Relaxed crystal structures

AcRu4P12 (Im-3), relaxed in r2SCAN:
{"group": "Im-3", "cell": {"a": 8.116}, "sites": [["Ac", "2a", 0, 0, 0], ["Ru", "8c", 0.25, 0.25, 0.25], ["P", "24g", 0, 0.1446, 0.3594]]}

LaFe4P12 (Im-3), relaxed in r2SCAN:
{"group": "Im-3", "cell": {"a": 7.804}, "sites": [["La", "2a", 0, 0, 0], ["Fe", "8c", 0.25, 0.25, 0.25], ["P", "24g", 0, 0.1515, 0.3537]]}
